Relaxed crystal structures

Ca2TiO4 (I4/mmm), relaxed in HSE06:
{"group": "I4/mmm", "cell": {"a": 3.813, "c": 11.868}, "sites": [["Ca", "4e", 0, 0, 0.3536], ["Ti", "2a", 0, 0, 0], ["O", "4c", 0, 0.5, 0], ["O", "4e", 0, 0, 0.165]]}

Ca4Ti3O10 (Pbca), relaxed in HSE06:
{"group": "Pbca", "cell": {"a": 5.388, "b": 5.444, "c": 26.95}, "sites": [["Ca", "8c", 0.0049, 0.0366, 0.4305], ["Ca", "8c", 0.0079, 0.5397, 0.795], ["Ti", "4a", 0, 0, 0], ["Ti", "8c", 0.0007, 0.0088, 0.8578], ["O", "8c", 0.0634, 0.5195, 0.2879], ["O", "8c", 0.0714, 0.5166, 0.5704], ["O", "8c", 0.2116, 0.7145, 0.1511], ["O", "8c", 0.2122, 0.7087, 0.8689], ["O", "8c", 0.2111, 0.7112, 0.9895]]}
